Relaxed structures: C2/m In2Ge2O7(110) on C2/c LaNbO4(22-1)

2 cells of In2Ge2O7(110) on 1 of LaNbO4(22-1), with [1-12] along [1-10]; the film is strained by +3.5% and −4.5% in the plane and +0.9% along its normal. The learned potential PET-MAD placed the film on the substrate, for up to three pairs of terminations. DFT then relaxed up to 6 Å on each side of the interface, with the rest of the substrate held and the rest of the film rigid, and the same atoms of each slab alone.

The interface (16 Ge, 16 In, 12 La, 12 Nb and 104 O atoms), relaxed in r2SCAN+rVV10:
160
Lattice="6.8024 0 0 -0.2877 7.8739 0 0 0 53.76" pbc="T T F"
O 1.873 7.774 7.063
O 0.297 2.491 7.977
O 4.849 0.397 8.146
O 4.539 3.755 8.297
Nb 5.467 2.11 8.671
La 2.167 3.86 8.757
La 5.449 6.08 8.792
Nb 2.239 7.867 8.756
O 3.094 6.147 9.154
O 2.919 1.815 9.432
O 0.496 7.464 9.455
O 0.176 4.456 10.055
O 5.694 1.825 10.497
O 5.033 6.434 11.04
O 2.733 4.317 11.086
O 2.504 7.765 11.419
Nb 3.298 6.074 11.664
La 0.306 0.206 11.752
La 3.699 2.14 11.851
Nb 0.369 4.144 11.887
O 1.194 2.456 12.268
O 5.445 3.862 12.489
O 0.948 5.864 12.469
O 5.133 0.619 13.182
O 3.536 5.842 13.481
O 0.923 0.578 14.189
O 3.213 2.645 14.172
O 0.655 4.026 14.413
Nb 1.478 2.327 14.74
La 4.968 4.301 14.843
La 1.587 6.273 14.901
Nb 5.365 0.374 15.004
O 5.901 6.549 15.331
O 3.631 0.056 15.572
O 5.92 2.123 15.555
O 3.02 4.733 16.263
O 1.71 2.082 16.562
O 5.612 4.692 17.269
O 1.099 6.758 17.252
O 5.631 0.266 17.493
Nb 6.166 6.441 17.82
La 3.142 0.541 17.923
La 6.564 2.513 17.982
Nb 3.252 4.487 18.084
O 4.075 2.789 18.411
O 3.806 6.236 18.635
O 1.517 4.17 18.652
O 1.194 0.972 19.343
O 6.399 6.195 19.642
O 6.068 2.948 20.343
O 3.769 0.933 20.373
O 3.534 4.382 20.555
Nb 4.334 2.681 20.941
La 1.033 4.639 20.977
La 4.454 6.623 21.078
Nb 1.443 0.771 21.165
O 1.928 6.918 21.549
O 6.509 0.432 21.737
O 2.017 2.511 21.685
O 5.824 4.948 22.337
O 4.517 2.392 22.771
O 1.748 4.989 23.395
O 3.931 7.146 23.423
O 1.743 0.744 23.643
Nb 2.138 6.834 23.893
La 6.042 0.85 24.053
Nb 6.248 4.782 24.137
La 2.637 2.945 24.227
O 0.231 3.059 24.334
O -0.02 6.598 24.3
O 4.534 4.433 24.887
O 2.307 6.742 25.733
O 3.829 1.316 26.079
O 6.564 4.921 26.409
O 6.673 0.825 26.545
O 2.531 4.043 26.71
In 1.971 0.354 27.028
In 4.581 4.431 26.999
Ge 5.115 1.128 27.296
Ge 1.18 4.893 27.414
O 4.999 2.642 28.159
O 1.394 6.464 28.214
O 4.19 7.721 28.324
O 0.702 3.92 28.795
O 1.815 1.206 28.95
O 4.824 5.138 28.951
Ge 4.646 6.702 29.708
Ge 1.436 2.705 29.804
In 4.985 3.272 30.158
In 1.36 7.168 30.173
O 6.06 7.368 30.515
O 2.857 3.396 30.586
O 3.283 6.654 30.796
O 0.032 2.596 30.864
O 1.742 0.883 31.636
O 5 4.82 31.636
O 4.587 1.596 31.678
O 1.042 5.533 31.678
In 6.487 0.956 32.22
In 2.942 4.893 32.22
Ge 3.086 1.511 32.578
Ge 6.343 5.448 32.578
O 2.825 3.035 33.422
O 6.082 6.972 33.422
O 3.246 0.314 33.815
O 6.503 4.251 33.815
O 0.124 1.544 34.219
O 3.381 5.481 34.219
Ge 6.665 3.067 35.066
Ge 3.12 7.004 35.066
In 3.262 3.628 35.422
In 6.519 7.565 35.422
O 5.161 2.988 35.963
O 1.205 3.711 35.998
O 1.616 6.925 35.963
O 4.462 7.648 35.998
O 0.109 1.289 36.936
O 3.366 5.226 36.936
O 2.954 2.002 36.978
O 6.211 5.939 36.978
In 4.854 1.361 37.52
In 1.309 5.298 37.52
Ge 1.452 1.917 37.879
Ge 4.709 5.854 37.879
O 1.191 3.44 38.723
O 4.449 7.377 38.723
O 1.612 0.72 39.115
O 4.87 4.657 39.115
O 5.293 1.95 39.519
O 1.748 5.887 39.519
Ge 5.031 3.473 40.366
Ge 1.486 7.41 40.366
In 5.173 0.097 40.722
In 1.628 4.034 40.722
O 3.116 0.18 41.298
O 3.527 3.394 41.264
O 6.374 4.117 41.298
O -0.018 7.331 41.264
O 1.307 2.356 42.172
O 4.564 6.293 42.172
O 5.286 1.584 42.363
O 1.741 5.52 42.363
In 3.197 1.778 42.819
In 6.455 5.715 42.819
Ge 6.674 2.289 43.173
Ge 3.129 6.226 43.173
O 6.329 3.835 43.921
O 2.784 7.772 43.921
O 0.369 1.29 44.511
O 3.626 5.227 44.511
O 3.387 2.39 44.879
O -0.158 6.327 44.879
Ge 0.089 0.038 45.711
Ge 3.346 3.975 45.711
In 3.387 0.493 45.899
In -0.158 4.43 45.899
O 5.329 0.211 46.475
O 1.784 4.148 46.475
O 1.538 0.116 46.7
O 4.795 4.053 46.7

The strained slab of C2/m In2Ge2O7(110) alone (16 Ge, 16 In and 56 O atoms), relaxed in r2SCAN+rVV10:
88
Lattice="6.8024 0 0 -0.2877 7.8739 0 0 0 33.6" pbc="T T F"
O 3.3 0.95 6.578
O 6.557 4.887 6.578
O 6.307 0.839 6.82
O 2.762 4.776 6.82
In 1.451 0.568 7.37
In 4.708 4.505 7.37
Ge 4.743 1.025 7.575
Ge 1.198 4.962 7.575
O 4.71 2.614 8.4
O 1.165 6.551 8.4
O 0.896 3.728 8.786
O 4.153 7.665 8.786
O 1.755 1.175 9.344
O 5.012 5.111 9.344
Ge 1.423 2.718 10.105
Ge 4.681 6.655 10.105
In 4.91 3.23 10.453
In 1.365 7.167 10.453
O 2.817 3.421 10.908
O 6.075 7.358 10.908
O -0.008 2.652 11.113
O 3.249 6.589 11.113
O 1.726 0.891 11.965
O 4.571 1.604 12.006
O 4.983 4.828 11.965
O 1.026 5.541 12.006
In 6.471 0.963 12.549
In 2.926 4.9 12.549
Ge 3.069 1.519 12.907
Ge 6.327 5.456 12.907
O 2.808 3.042 13.751
O 6.066 6.979 13.751
O 3.229 0.322 14.144
O 6.487 4.259 14.144
O 0.107 1.552 14.547
O 3.365 5.489 14.547
Ge 6.649 3.075 15.394
Ge 3.104 7.012 15.394
In 3.245 3.635 15.75
In 6.503 7.572 15.75
O 5.144 2.996 16.292
O 1.188 3.719 16.327
O 1.599 6.933 16.292
O 4.446 7.655 16.327
O 0.093 1.296 17.265
O 2.938 2.01 17.306
O 3.35 5.233 17.265
O 6.195 5.947 17.306
In 4.837 1.369 17.849
In 1.292 5.306 17.849
Ge 1.436 1.925 18.207
Ge 4.693 5.861 18.207
O 1.175 3.448 19.051
O 4.432 7.385 19.051
O 1.596 0.728 19.444
O 4.853 4.665 19.444
O 5.276 1.958 19.847
O 1.731 5.895 19.847
Ge 5.015 3.481 20.694
Ge 1.47 7.418 20.694
In 5.157 0.104 21.05
In 1.612 4.041 21.05
O 3.1 0.187 21.627
O 3.511 3.402 21.592
O 6.357 4.124 21.627
O -0.034 7.339 21.592
O 1.291 2.363 22.5
O 4.548 6.3 22.5
O 5.27 1.591 22.691
O 1.725 5.528 22.691
In 3.181 1.786 23.147
In 6.438 5.723 23.147
Ge 6.658 2.297 23.501
Ge 3.113 6.234 23.501
O 6.313 3.842 24.249
O 2.768 7.779 24.249
O 0.353 1.297 24.84
O 3.61 5.234 24.84
O 3.371 2.398 25.207
O -0.174 6.335 25.207
Ge 0.072 0.046 26.039
Ge 3.33 3.983 26.039
In 3.371 0.501 26.228
In 6.628 4.438 26.228
O 5.312 0.219 26.804
O 1.767 4.156 26.804
O 1.521 0.123 27.028
O 4.779 4.06 27.028
